Relaxed point defects in BaTi4O9 (Pmmn)

Each is one defect in a periodic cell, named by the atoms that it adds and removes. Nearby atoms may have rearranged, and its site needn't be the most stable one. Unless it was free, the lattice is the bulk crystal's, which may come from another functional.

One interstitial Al atom (AlBa8O72Ti32, charge +1), loosely relaxed in r2SCAN:
113
Lattice="-7.5711 0 6.3231 7.5711 0 6.3231 0 14.571 0" pbc="T T T"
O 0.878 10.93 1.123
Ba 0.948 3.601 1.339
Ti 0.953 9.105 1.523
Ti 1.049 12.8 1.452
O -0.939 13.132 1.56
O -0.962 8.771 1.674
Ti -0.934 0.557 1.921
Ti -0.966 6.707 1.982
O 0.982 0.189 2.131
O 0.934 7.088 2.205
O -0.933 2.206 2.881
O 2.875 2.224 2.873
O 2.836 5.044 2.918
O -0.964 5.066 2.909
O 1.12 9.405 3.435
O -3.056 12.481 3.355
O 1.181 12.479 3.364
O -3.025 9.418 3.455
Ba -0.932 11.058 3.458
O -0.962 7.429 4.129
O -0.939 14.385 4.076
O -4.738 14.472 4.095
O 2.867 14.463 4.09
O -4.756 7.417 4.184
O 2.829 7.385 4.163
Ti 4.735 14.012 4.317
Ti -2.861 7.817 4.419
Ti 0.935 7.835 4.443
Ti -2.842 14.033 4.39
Ti 0.965 14.04 4.384
Ti 4.709 7.752 4.485
Ti -0.942 1.874 4.749
Ti 2.854 1.868 4.748
O 4.743 1.446 4.805
O -2.826 1.458 4.773
O 0.953 1.46 4.762
Ti -4.735 1.876 4.75
Ti -4.744 5.402 4.803
Ti -0.962 5.407 4.785
Ti 2.801 5.392 4.796
O -2.856 5.82 4.818
O 0.926 5.808 4.825
O 4.721 5.809 4.849
Ba -4.648 10.991 4.987
Ba 2.68 10.965 5.07
O -4.754 3.642 5.343
O -0.951 3.641 5.338
O 2.836 3.634 5.331
O -6.625 13.143 5.888
O 4.758 13.127 5.875
O -2.867 13.167 5.916
O 0.991 13.2 5.921
O 0.887 8.605 6.025
O 4.76 8.601 6.028
O -6.712 8.665 5.975
O -2.713 8.66 6.011
Al -1.316 9.882 6.336
O -4.677 1.401 6.693
O -0.931 1.388 6.692
O 2.809 1.424 6.698
O 6.64 1.396 6.697
O -4.714 5.871 6.745
O -0.975 5.943 6.731
O 2.807 5.869 6.744
O 6.595 5.914 6.729
O -2.681 10.84 7.37
O 1.103 10.923 7.439
O 4.799 10.933 7.446
Ba -2.844 3.639 7.637
Ba 0.947 3.63 7.645
Ba 4.727 3.624 7.651
O 2.823 13.205 7.748
O -4.756 8.684 7.786
O 2.827 8.686 7.839
Ti -2.774 12.684 7.832
Ti 0.944 12.719 7.839
Ti 4.666 12.815 7.769
O -4.674 13.14 7.752
O -0.926 13.148 7.827
O -0.979 8.873 7.861
Ti 4.692 9.12 7.874
Ti 1.033 9.165 7.979
Ti -2.994 9.106 8.146
Ti -4.69 0.581 8.246
Ti -0.935 0.576 8.252
Ti 2.828 0.604 8.251
Ti -4.766 6.668 8.308
Ti -0.957 6.73 8.302
Ti 2.821 6.685 8.299
O -2.812 0.142 8.533
O 0.946 0.179 8.545
O 4.729 0.204 8.455
O 4.706 7.1 8.571
O -2.86 7.158 8.624
O 0.919 7.154 8.593
O -0.949 2.222 9.207
O 2.84 2.248 9.208
O -0.964 5.103 9.225
O 2.801 5.067 9.25
O -2.837 12.368 9.713
O 0.971 12.396 9.729
O 0.965 9.489 9.823
O -2.95 9.5 9.919
O -0.939 14.429 10.423
O -0.971 7.447 10.456
Ti 0.924 7.816 10.744
Ti 0.958 14.034 10.654
O 0.95 1.46 11.123
Ti -0.946 1.864 11.08
Ti -0.947 5.398 11.128
O 0.925 5.835 11.169
Ba -0.957 10.965 11.321
O -0.942 3.642 11.656

One interstitial P atom (Ba8O72PTi32, charge -3), loosely relaxed in r2SCAN:
113
Lattice="-7.5711 0 6.3231 7.5711 0 6.3231 0 14.571 0" pbc="T T T"
O 0.912 10.929 1.003
Ba 0.951 3.644 1.399
Ti 0.983 9.135 1.505
Ti 0.983 12.723 1.506
O -0.946 8.739 1.577
O -0.946 13.119 1.576
Ti -0.948 0.526 1.972
Ti -0.948 6.76 1.972
O 0.939 0.173 2.258
O 0.939 7.115 2.258
O -0.946 2.19 2.924
O -0.946 5.097 2.925
O 2.789 2.236 2.951
O 2.79 5.052 2.951
O -2.917 9.479 3.403
O 1.027 9.482 3.4
O -2.918 12.379 3.403
O 1.027 12.375 3.401
O -4.734 7.426 4.149
O 2.844 7.428 4.148
O -4.734 14.432 4.148
O 2.843 14.431 4.148
O -0.945 7.484 4.156
O -0.946 14.374 4.156
Ti 4.741 7.809 4.36
Ti -2.849 7.856 4.389
Ti 0.96 7.857 4.384
Ti -2.849 14.003 4.388
Ti 0.959 14.002 4.383
Ti 4.741 14.05 4.359
Ba -0.956 10.929 4.467
O 4.721 1.482 4.842
Ti -4.723 1.875 4.792
Ti -0.945 1.851 4.803
Ti 2.83 1.876 4.791
Ti -4.723 5.412 4.792
Ti -0.944 5.436 4.804
Ti 2.83 5.412 4.792
O 4.721 5.806 4.842
O -2.826 1.405 4.861
O 0.934 1.404 4.86
O -2.825 5.882 4.861
O 0.935 5.883 4.86
Ba -4.723 10.929 4.952
Ba 2.849 10.928 4.958
O -0.945 3.644 5.225
O -4.672 3.644 5.354
O 2.78 3.644 5.354
O -6.664 8.66 5.915
O -2.851 8.743 5.917
O 0.958 8.748 5.911
O 4.772 8.661 5.919
O -2.853 13.114 5.916
O 0.958 13.109 5.911
O -6.664 13.197 5.915
O 4.771 13.196 5.918
O 6.626 1.346 6.742
O 6.626 5.941 6.742
O -4.736 1.446 6.758
O 2.839 1.446 6.757
O -0.946 1.58 6.785
O -0.946 5.708 6.785
O -4.735 5.841 6.758
O 2.84 5.842 6.757
O 4.767 10.929 7.334
O -3.647 10.929 7.4
O 1.753 10.929 7.397
P -0.945 10.929 7.53
Ba -2.851 3.643 7.702
Ba 0.957 3.644 7.706
Ba 4.725 3.644 7.722
O -0.945 8.459 7.815
O -4.756 8.626 7.818
O 2.864 8.626 7.819
Ti 4.696 9.136 7.833
Ti -2.783 9.296 7.815
Ti 0.893 9.297 7.814
Ti -2.784 12.562 7.815
Ti 0.892 12.562 7.815
Ti 4.695 12.722 7.833
O -4.758 13.232 7.818
O 2.863 13.232 7.818
O -0.946 13.399 7.813
Ti -4.715 0.553 8.281
Ti -0.95 0.623 8.294
Ti 2.816 0.554 8.281
Ti -4.714 6.734 8.281
Ti -0.949 6.664 8.295
Ti 2.816 6.734 8.281
O 4.738 0.174 8.581
O -2.852 0.266 8.592
O 0.956 0.265 8.591
O -2.852 7.023 8.592
O 0.957 7.022 8.592
O 4.738 7.114 8.581
O 2.889 2.236 9.274
O -0.947 2.296 9.319
O -0.947 4.991 9.319
O 2.889 5.052 9.274
O -2.842 9.436 9.746
O 0.95 9.436 9.746
O -2.842 12.423 9.745
O 0.949 12.422 9.746
O -0.946 7.387 10.451
O -0.946 14.472 10.451
Ti 0.941 7.807 10.679
Ti 0.94 14.05 10.679
Ti -0.946 1.898 11.134
Ti -0.946 5.389 11.134
Ba -0.952 10.929 11.1
O 0.957 1.482 11.164
O 0.958 5.805 11.165
O -0.95 3.644 11.797

One interstitial P atom (Ba8O72PTi32, charge -1), loosely relaxed in r2SCAN:
113
Lattice="-7.5711 0 6.3231 7.5711 0 6.3231 0 14.571 0" pbc="T T T"
Ba 0.947 3.595 1.39
P -0.944 10.741 1.411
O -0.951 8.974 1.541
Ti 1.135 9.306 1.514
Ti 1.028 12.515 1.522
O -0.937 13.094 1.514
Ti -0.94 0.444 1.932
Ti -0.952 6.781 1.967
O 0.96 0.12 2.227
O 0.942 7.192 2.196
O -0.939 2.172 2.886
O 2.837 2.22 2.937
O 2.812 5.048 2.93
O -0.947 5.134 2.856
O -2.941 9.49 3.424
O 1.05 9.487 3.422
O -2.907 12.372 3.425
O 1.028 12.374 3.425
O -4.745 7.425 4.135
O 2.847 7.424 4.135
O -0.947 7.471 4.086
O -4.74 14.418 4.142
O -0.94 14.397 4.102
O 2.855 14.42 4.145
Ti -2.851 7.846 4.344
Ti 0.958 7.849 4.35
Ti -2.842 14.021 4.347
Ti 4.728 7.85 4.408
Ti 0.962 14.02 4.355
Ti 4.737 13.991 4.412
Ti -0.945 1.858 4.737
O -2.83 1.431 4.818
O 0.949 1.431 4.82
O 4.739 1.424 4.848
Ti -4.735 1.862 4.784
Ti 2.847 1.863 4.787
Ti -4.731 5.409 4.791
Ti -0.942 5.435 4.786
Ti 2.843 5.409 4.792
O 4.727 5.846 4.839
O -2.83 5.856 4.802
O 0.938 5.858 4.803
Ba -0.938 10.948 4.814
Ba -4.743 10.948 4.879
Ba 2.842 10.944 4.884
O -0.943 3.651 5.229
O -4.732 3.639 5.334
O 2.839 3.639 5.334
O -2.806 8.691 5.9
O 0.908 8.696 5.904
O -6.63 8.78 5.932
O 4.73 8.784 5.931
O -6.618 13.048 5.923
O 4.735 13.041 5.92
O -2.806 13.159 5.899
O 0.922 13.155 5.903
O 6.635 1.339 6.725
O -4.723 1.441 6.747
O 2.841 1.441 6.749
O -0.942 1.486 6.749
O -4.717 5.842 6.738
O -0.949 5.813 6.738
O 2.814 5.841 6.74
O 6.621 6.011 6.704
O -2.668 10.927 7.365
O 0.784 10.929 7.373
O -5.605 10.933 7.471
O 3.718 10.934 7.476
Ba -2.845 3.613 7.679
Ba 0.955 3.612 7.68
Ba 4.737 3.596 7.714
O -4.65 8.608 7.808
O 2.752 8.611 7.808
Ti -2.805 9.139 7.817
Ti 0.909 9.143 7.82
Ti 4.541 9.307 7.839
Ti 4.675 12.51 7.843
Ti -2.824 12.729 7.817
Ti 0.944 12.732 7.824
O -4.675 13.231 7.812
O 2.792 13.229 7.813
O -0.949 8.651 7.861
O -0.943 13.201 7.854
Ti 2.846 0.549 8.275
Ti -4.733 0.554 8.274
Ti -0.945 0.6 8.28
Ti -4.734 6.694 8.281
Ti -0.951 6.668 8.297
Ti 2.826 6.696 8.282
O 4.731 0.118 8.543
O 4.726 7.195 8.515
O -2.825 0.205 8.561
O 0.939 0.206 8.56
O -2.83 7.062 8.567
O 0.928 7.062 8.567
O -0.942 2.224 9.285
O 2.852 2.219 9.259
O -0.95 5.047 9.278
O 2.863 5.05 9.252
O -2.871 9.447 9.712
O 0.978 9.446 9.715
O -2.868 12.398 9.709
O 0.982 12.401 9.713
O -0.95 7.448 10.464
O -0.944 14.395 10.478
Ti 0.941 7.851 10.732
Ti 0.944 13.994 10.738
Ba -0.936 10.934 10.882
Ti -0.946 1.86 11.148
Ti -0.944 5.415 11.148
O 0.95 1.425 11.168
O 0.949 5.846 11.16
O -0.943 3.646 11.73

One interstitial P atom (Ba8O72PTi32, charge +1), loosely relaxed in r2SCAN:
113
Lattice="-7.5711 0 6.3231 7.5711 0 6.3231 0 14.571 0" pbc="T T T"
O 1.013 10.928 1.135
Ba 0.941 3.645 1.373
O -0.966 8.774 1.507
O -0.966 13.085 1.501
Ti 0.964 9.108 1.578
Ti 0.963 12.751 1.57
Ti -0.984 0.537 1.927
Ti -0.984 6.751 1.931
O 0.936 0.167 2.181
O 0.936 7.12 2.187
O -0.986 2.205 2.867
O 2.865 2.21 2.885
O -0.987 5.083 2.872
O 2.865 5.077 2.889
O 0.934 9.455 3.445
O 0.933 12.405 3.437
O -2.866 9.47 3.476
O -2.866 12.39 3.469
O -0.97 7.411 4.079
O 2.836 7.425 4.104
O -4.753 7.458 4.13
O -4.752 14.401 4.125
O -0.969 14.447 4.074
O 2.837 14.433 4.098
Ti 0.934 7.766 4.338
Ti 0.935 14.093 4.33
Ti -2.857 7.819 4.406
Ti 4.731 7.864 4.409
Ti -2.857 14.039 4.399
Ti 4.734 13.993 4.403
O 0.937 1.509 4.732
Ti -0.963 1.883 4.743
Ti -0.963 5.405 4.747
O 0.937 5.778 4.738
Ba 2.924 10.934 4.681
O 4.734 1.437 4.803
O -2.864 1.469 4.796
Ti -4.741 1.873 4.766
Ti 2.842 1.876 4.757
Ti -4.741 5.416 4.772
Ti 2.841 5.411 4.761
O -2.865 5.819 4.802
O 4.734 5.85 4.81
Ba -0.955 10.933 4.788
Ba -4.663 10.93 5.213
O -4.805 3.644 5.307
O -0.988 3.643 5.322
O 2.883 3.643 5.323
Ba 6.473 10.921 5.789
O 0.87 8.495 5.935
O -6.644 8.789 5.873
O -6.645 13.063 5.864
O 4.717 13.136 5.948
O 0.873 13.357 5.925
O -2.837 8.643 5.959
O 4.715 8.717 5.956
O -2.836 13.211 5.951
O -4.723 1.402 6.709
O -0.907 1.367 6.689
O 2.774 1.378 6.701
O 6.592 1.375 6.703
O -4.724 5.884 6.714
O -0.909 5.918 6.694
O 2.772 5.907 6.706
O 6.592 5.911 6.708
O 1.285 10.927 6.727
O -2.873 10.929 7.335
O 4.562 10.928 7.499
Ba 0.936 3.644 7.621
Ti 0.947 12.558 7.642
Ba -2.84 3.644 7.666
Ba 4.701 3.645 7.681
Ti 0.945 9.3 7.65
O -4.736 8.715 7.829
O 2.799 8.722 7.834
O -0.926 8.788 7.839
O -4.736 13.145 7.821
O -0.924 13.07 7.832
O 2.8 13.138 7.824
Ti 4.627 9.123 7.938
Ti -2.808 9.151 7.878
Ti -2.807 12.71 7.872
Ti 4.628 12.736 7.931
Ti -0.919 0.533 8.242
Ti -0.92 6.754 8.247
Ti 2.775 0.547 8.257
Ti -4.702 0.561 8.253
Ti -4.703 6.727 8.259
Ti 2.774 6.74 8.261
O -2.815 0.16 8.507
O 4.688 0.155 8.529
O -2.816 7.127 8.514
O 4.687 7.132 8.533
O 0.93 0.08 8.598
O 0.928 7.209 8.603
O -0.914 2.178 9.213
O 2.777 2.194 9.221
O -0.915 5.111 9.217
O 2.777 5.095 9.226
P 0.049 10.933 9.411
O -2.862 9.45 9.738
O 1.061 9.65 9.677
O 1.07 12.211 9.667
O -2.863 12.41 9.73
O -0.951 7.479 10.445
O -0.95 14.38 10.438
Ti 0.928 7.797 10.725
Ti 0.929 14.061 10.719
Ti -0.976 1.867 11.087
Ti -0.976 5.421 11.091
O 0.928 1.369 11.182
O 0.928 5.918 11.187
O -0.929 3.644 11.625

One interstitial P atom (Ba8O72PTi32, charge +3), loosely relaxed in r2SCAN:
113
Lattice="-7.5711 0 6.3231 7.5711 0 6.3231 0 14.571 0" pbc="T T T"
Ba 0.944 3.644 1.289
Ti 0.906 8.881 1.283
O 1.239 10.928 1.297
Ti 0.905 12.976 1.286
O -0.947 8.674 1.461
O -0.947 13.182 1.46
Ti -0.999 0.614 1.951
Ti -0.998 6.671 1.95
O 0.93 0.14 2.157
O 0.931 7.146 2.158
O -0.936 2.224 2.902
O 2.805 2.215 2.899
O -0.936 5.063 2.903
O 2.806 5.071 2.899
P 1.765 10.929 2.851
O 0.885 9.652 3.32
O 0.883 12.203 3.32
O -2.82 9.477 3.434
O -2.821 12.379 3.435
O -4.743 7.465 4.106
O -0.941 7.451 4.075
O 2.823 7.457 4.069
O -4.744 14.392 4.105
O -0.942 14.406 4.075
O 2.822 14.398 4.068
Ti -2.838 7.829 4.389
Ti 0.947 7.777 4.379
Ti 4.713 7.859 4.387
Ti -2.839 14.028 4.389
Ti 4.712 13.998 4.386
Ti 0.946 14.079 4.378
O -2.844 1.449 4.788
O 0.94 1.387 4.814
O 4.718 1.436 4.79
Ti -4.748 1.866 4.751
Ti -0.97 1.874 4.781
Ti 2.85 1.875 4.768
Ti -4.747 5.419 4.751
Ti -0.969 5.412 4.782
Ti 2.851 5.41 4.769
O -2.844 5.837 4.788
O 4.719 5.85 4.79
O 0.941 5.897 4.813
Ba -4.743 10.926 4.862
Ba -1.034 10.928 5.157
O -4.768 3.642 5.259
O -0.929 3.643 5.325
O 2.821 3.642 5.325
Ba 2.984 10.924 5.575
O -6.663 8.863 5.798
O -6.663 12.993 5.798
O 0.948 13.136 5.849
O -2.838 8.668 5.93
O 0.948 8.718 5.85
O 4.72 8.72 5.925
O 4.719 13.135 5.925
O -2.84 13.188 5.93
O -4.737 1.421 6.701
O -0.943 1.384 6.699
O 2.823 1.357 6.689
O 6.605 1.418 6.71
O -4.737 5.865 6.7
O -0.942 5.903 6.698
O 2.824 5.928 6.688
O 6.607 5.868 6.709
O -2.87 10.929 7.319
O 0.885 10.928 7.308
O 4.849 10.929 7.419
Ba -2.852 3.646 7.645
Ba 4.699 3.646 7.648
Ba 0.941 3.647 7.681
O -4.756 8.67 7.793
O -0.963 8.725 7.8
O 2.839 8.774 7.8
Ti 0.908 9.147 7.841
Ti 0.908 12.709 7.84
O -0.964 13.132 7.799
O 2.838 13.082 7.799
O -4.756 13.185 7.793
Ti 4.749 9.135 7.906
Ti -2.871 9.155 7.865
Ti -2.871 12.703 7.865
Ti 4.749 12.723 7.907
Ti 2.835 0.538 8.239
Ti -0.974 0.553 8.248
Ti -0.973 6.731 8.248
Ti 2.836 6.747 8.238
Ti -4.697 0.597 8.257
Ti -4.696 6.688 8.257
O 0.936 0.122 8.546
O -2.845 0.179 8.513
O 4.715 0.162 8.528
O -2.845 7.107 8.513
O 4.716 7.125 8.528
O 0.937 7.163 8.547
O -0.942 2.193 9.205
O 2.815 2.175 9.195
O -0.942 5.093 9.206
O 2.817 5.111 9.196
O -2.827 9.46 9.726
O 0.938 9.499 9.682
O -2.826 12.396 9.726
O 0.937 12.358 9.682
O -0.957 7.455 10.423
O -0.957 14.402 10.423
Ti 0.933 7.812 10.579
Ti 0.933 14.045 10.579
O 0.933 1.394 11.123
Ti -0.964 1.869 11.077
Ti -0.964 5.416 11.077
O 0.934 5.891 11.122
Ba -0.98 10.924 11.064
O -0.947 3.643 11.604

One interstitial P atom (Ba8O72PTi32, charge +5), loosely relaxed in r2SCAN:
113
Lattice="-7.5711 0 6.3231 7.5711 0 6.3231 0 14.571 0" pbc="T T T"
O 0.931 10.91 0.998
Ba 0.934 3.861 1.319
O -0.95 8.701 1.51
Ti 0.937 9.109 1.566
Ti 0.95 12.622 1.561
O -0.965 13.092 1.554
Ti -0.963 0.506 1.856
Ti -0.949 6.731 1.954
O 0.913 0.204 2.12
O 0.947 7.122 2.21
O -0.991 2.195 2.823
O 2.732 2.209 2.852
O -0.942 5.075 2.921
O 2.838 5.113 2.919
O -2.842 9.443 3.418
O 0.94 9.467 3.421
O -2.84 12.271 3.531
O 0.945 12.396 3.451
O 2.857 14.434 4.028
O -4.732 7.42 4.123
O -0.949 7.418 4.123
O 2.838 7.452 4.119
Ti -2.839 13.954 4.074
O -4.724 14.421 4.084
O -0.956 14.422 4.087
Ti -2.84 7.799 4.397
Ti 0.942 7.813 4.394
Ti 4.733 7.851 4.374
Ti 0.902 13.983 4.431
Ti 4.736 14.055 4.495
Ti -4.841 1.936 4.629
Ti -0.84 1.936 4.621
O 4.733 1.48 4.659
Ti 2.855 1.955 4.775
Ti -4.734 5.423 4.776
Ti -0.951 5.422 4.776
Ti 2.839 5.483 4.769
O -2.841 5.81 4.826
O 0.945 5.839 4.833
O 4.732 5.872 4.823
O -2.842 1.374 4.948
O 0.936 1.444 4.86
Ba -4.761 10.719 4.999
Ba -0.916 10.714 4.995
Ba 2.829 10.786 4.981
O -4.786 3.604 5.34
O -0.902 3.602 5.338
O 2.855 3.657 5.328
O -6.623 8.682 5.926
O -2.841 8.674 5.929
O 0.94 8.68 5.927
O 4.732 8.699 5.914
O -6.618 13.21 5.982
O 0.943 13.212 5.981
O 4.731 13.226 6.008
O -2.841 13.748 6.045
P -2.84 0.681 6.503
O 2.935 1.289 6.622
O 6.526 1.282 6.619
O -4.294 1.27 6.706
O -1.385 1.269 6.706
O -4.724 5.876 6.734
O -0.955 5.872 6.736
O 2.837 5.871 6.736
O 6.625 5.872 6.736
O -2.838 10.979 7.225
O 0.957 10.911 7.32
O 4.731 10.889 7.321
Ba 4.732 3.795 7.627
Ba 0.96 3.861 7.637
Ba -2.848 3.9 7.753
O -4.731 8.739 7.827
O -0.948 8.74 7.828
O 2.84 8.702 7.831
Ti 4.731 12.591 7.832
Ti -2.838 9.138 7.869
Ti 0.955 9.11 7.889
Ti 4.732 9.07 7.892
Ti 0.942 12.622 7.883
O -4.724 13.115 7.893
O -0.953 13.117 7.888
O 2.856 13.093 7.878
Ti -2.838 12.619 7.965
O -2.84 0.247 8.201
Ti 2.855 0.51 8.184
Ti 2.835 6.731 8.276
Ti -4.737 6.765 8.259
Ti -0.945 6.767 8.259
O 0.979 0.205 8.438
Ti -4.868 0.498 8.491
Ti -0.812 0.499 8.489
O 0.943 7.123 8.533
O 4.73 7.103 8.534
O -2.84 7.154 8.529
O 4.73 0.114 8.586
O -0.84 2.212 9.174
O 2.883 2.196 9.152
O -0.947 5.114 9.241
O 2.831 5.076 9.244
O -2.84 9.517 9.717
O 0.953 9.469 9.744
O 0.945 12.396 9.773
O -2.837 12.461 9.796
O -0.96 14.434 10.35
O -0.946 7.453 10.442
Ti 0.948 7.814 10.717
Ti 0.991 13.981 10.755
Ti -0.959 1.953 11.097
Ti -0.949 5.481 11.094
O 0.956 1.44 11.186
O 0.945 5.842 11.157
Ba -0.938 10.79 11.307
O -0.956 3.655 11.653

One interstitial P atom (Ba8O72PTi32, charge -2, atomic moments summing to 0.8 μB), loosely relaxed in r2SCAN:
113
Lattice="-7.5711 0 6.3231 7.5711 0 6.3231 0 14.571 0" pbc="T T T"
O 0.851 10.929 1.03
Ba 0.947 3.645 1.367
Ti 0.954 9.132 1.508
Ti 0.954 12.726 1.508
O -0.949 8.704 1.569
O -0.949 13.155 1.569
Ti -0.951 0.57 1.968
Ti -0.951 6.718 1.968
O 0.934 0.194 2.253
O 0.934 7.093 2.253
O -0.947 2.214 2.942
O 2.827 2.236 2.939
O -0.946 5.073 2.942
O 2.827 5.051 2.939
O -2.899 9.465 3.398
O 1.008 9.466 3.398
O -2.9 12.394 3.398
O 1.007 12.393 3.398
O -4.729 7.422 4.147
O 2.836 7.425 4.148
O -4.729 14.436 4.147
O 2.836 14.434 4.147
O -0.947 7.47 4.158
O -0.948 14.389 4.159
Ti 4.733 7.822 4.361
Ti -2.847 7.854 4.407
Ti 0.951 7.856 4.406
Ti -2.847 14.005 4.406
Ti 0.951 14.003 4.406
Ti 4.732 14.036 4.361
Ba -0.94 10.929 4.495
O 0.943 1.422 4.848
O 4.73 1.461 4.826
Ti -4.724 1.876 4.789
Ti -0.945 1.86 4.813
Ti 2.832 1.876 4.788
Ti -4.724 5.411 4.789
Ti -0.944 5.427 4.813
Ti 2.833 5.412 4.788
O 4.731 5.826 4.826
O 0.943 5.865 4.848
O -2.832 1.425 4.851
O -2.831 5.863 4.851
Ba -4.736 10.928 4.923
Ba 2.838 10.928 4.919
O -4.702 3.644 5.349
O -0.94 3.644 5.337
O 2.807 3.644 5.349
O -6.66 8.666 5.922
O 4.769 8.667 5.92
O -2.846 8.765 5.927
O 0.953 8.766 5.927
O -2.847 13.093 5.926
O 0.953 13.092 5.926
O -6.66 13.191 5.922
O 4.768 13.191 5.92
O -0.943 1.431 6.749
O 2.845 1.445 6.749
O 6.626 1.408 6.743
O -4.741 5.844 6.75
O 2.845 5.842 6.749
O -0.943 5.857 6.749
O 6.627 5.88 6.743
O -4.741 1.443 6.75
O 4.825 10.929 7.349
O -3.748 10.929 7.459
O 1.858 10.929 7.464
P -0.945 10.929 7.611
Ba -2.832 3.644 7.705
Ba 0.941 3.644 7.706
Ba 4.731 3.644 7.687
O -4.775 8.624 7.821
O 2.879 8.621 7.821
Ti 4.72 9.132 7.829
Ti -2.882 9.303 7.845
Ti 0.992 9.301 7.847
Ti -2.882 12.555 7.845
Ti 0.992 12.557 7.847
Ti 4.72 12.725 7.829
O -4.775 13.235 7.821
O 2.879 13.237 7.821
O -0.945 8.64 7.864
O -0.946 13.218 7.864
Ti -0.949 0.536 8.282
Ti -4.73 0.566 8.282
Ti 2.828 0.568 8.281
Ti -4.73 6.722 8.281
Ti 2.828 6.719 8.28
Ti -0.949 6.751 8.283
O -2.851 0.179 8.563
O 0.955 0.18 8.565
O 4.738 0.195 8.574
O -2.851 7.108 8.563
O 0.955 7.106 8.565
O 4.738 7.092 8.574
O -0.946 2.231 9.256
O 2.853 2.237 9.263
O -0.946 5.056 9.257
O 2.854 5.05 9.263
O -2.883 9.466 9.762
O 0.996 9.465 9.763
O -2.883 12.392 9.762
O 0.996 12.393 9.764
O -0.945 7.425 10.441
O -0.945 14.434 10.441
Ti 0.95 7.821 10.687
Ti 0.95 14.036 10.687
O 0.952 1.461 11.148
Ti -0.946 1.882 11.099
Ti -0.946 5.405 11.1
O 0.952 5.826 11.148
Ba -0.94 10.928 11.127
O -0.94 3.644 11.686

One interstitial P atom (Ba8O72PTi32, atomic moments summing to 0.5 μB), loosely relaxed in r2SCAN:
113
Lattice="-7.5711 0 6.3231 7.5711 0 6.3231 0 14.571 0" pbc="T T T"
Ba 0.94 3.578 1.378
Ti 1.191 9.296 1.491
Ti 1.051 12.556 1.51
O -0.944 13.068 1.532
O -0.946 9.08 1.559
P -0.945 10.747 1.557
Ti -0.944 0.446 1.93
Ti -0.944 6.72 1.992
O 0.96 0.108 2.213
O 0.94 7.194 2.184
O -0.943 2.155 2.883
O 2.831 2.218 2.94
O 2.807 5.048 2.938
O -0.942 5.105 2.865
O -2.93 9.501 3.388
O 1.042 9.501 3.392
O -2.888 12.358 3.402
O 1.004 12.358 3.405
O -4.741 7.439 4.139
O 2.846 7.438 4.138
O -0.945 7.473 4.064
O -4.742 14.405 4.143
O -0.943 14.384 4.099
O 2.852 14.407 4.144
Ti -2.845 7.869 4.331
Ti 0.953 7.871 4.337
Ti -2.84 14.004 4.342
Ti 0.955 14.003 4.349
Ti 4.731 7.846 4.404
Ti 4.737 14.003 4.406
Ti -0.946 1.851 4.741
O -2.829 1.413 4.816
O 0.943 1.414 4.816
O 4.733 1.423 4.849
Ti -4.724 1.858 4.792
Ti 2.836 1.86 4.793
Ti -4.719 5.413 4.803
Ti -0.941 5.437 4.813
Ti 2.833 5.413 4.804
O -2.821 5.877 4.804
O 0.935 5.878 4.806
O 4.725 5.853 4.843
Ba -4.737 10.955 4.844
Ba 2.836 10.954 4.847
Ba -0.936 10.96 5.018
O -0.945 3.648 5.223
O -4.712 3.638 5.329
O 2.823 3.639 5.332
O -2.789 8.731 5.883
O 0.899 8.731 5.889
O -6.67 8.803 5.931
O 4.776 8.806 5.925
O -6.655 13.034 5.915
O 4.767 13.032 5.91
O -2.809 13.124 5.886
O 0.924 13.124 5.893
O 6.631 1.323 6.719
O -0.943 1.488 6.746
O -4.708 5.829 6.746
O -0.944 5.801 6.747
O 2.812 5.829 6.747
O 6.626 6.002 6.706
O -4.722 1.447 6.75
O 2.831 1.447 6.751
O -5.605 10.941 7.44
O -2.639 10.925 7.387
O 0.757 10.927 7.396
O 3.719 10.942 7.437
Ba -2.835 3.615 7.684
Ba 0.944 3.615 7.688
Ba 4.742 3.579 7.702
O -4.636 8.597 7.788
O -0.946 8.636 7.848
O 2.745 8.598 7.79
Ti -2.791 9.134 7.819
Ti 0.901 9.135 7.825
Ti 4.49 9.296 7.809
Ti 4.633 12.559 7.83
Ti -2.821 12.733 7.822
Ti 0.932 12.734 7.829
O -4.672 13.238 7.805
O -0.946 13.211 7.834
O 2.782 13.238 7.806
Ti -4.732 0.564 8.28
Ti -0.948 0.609 8.279
Ti 2.835 0.564 8.281
Ti -4.734 6.676 8.289
Ti -0.947 6.657 8.31
Ti 2.837 6.676 8.29
O 4.722 0.108 8.531
O 4.739 7.193 8.503
O -2.827 0.204 8.561
O 0.933 0.204 8.564
O -2.827 7.061 8.57
O 0.934 7.061 8.574
O -0.945 2.229 9.285
O 2.853 2.218 9.263
O -0.946 5.043 9.286
O 2.873 5.048 9.26
O -2.862 9.447 9.71
O 0.97 9.446 9.715
O -2.859 12.399 9.708
O 0.968 12.401 9.712
O -0.948 7.443 10.459
O -0.946 14.402 10.467
Ti 0.942 7.846 10.731
Ti 0.94 14.003 10.734
Ba -0.939 10.939 10.873
Ti -0.945 1.862 11.143
O 0.953 1.423 11.17
Ti -0.944 5.411 11.154
O 0.957 5.852 11.165
O -0.942 3.643 11.733
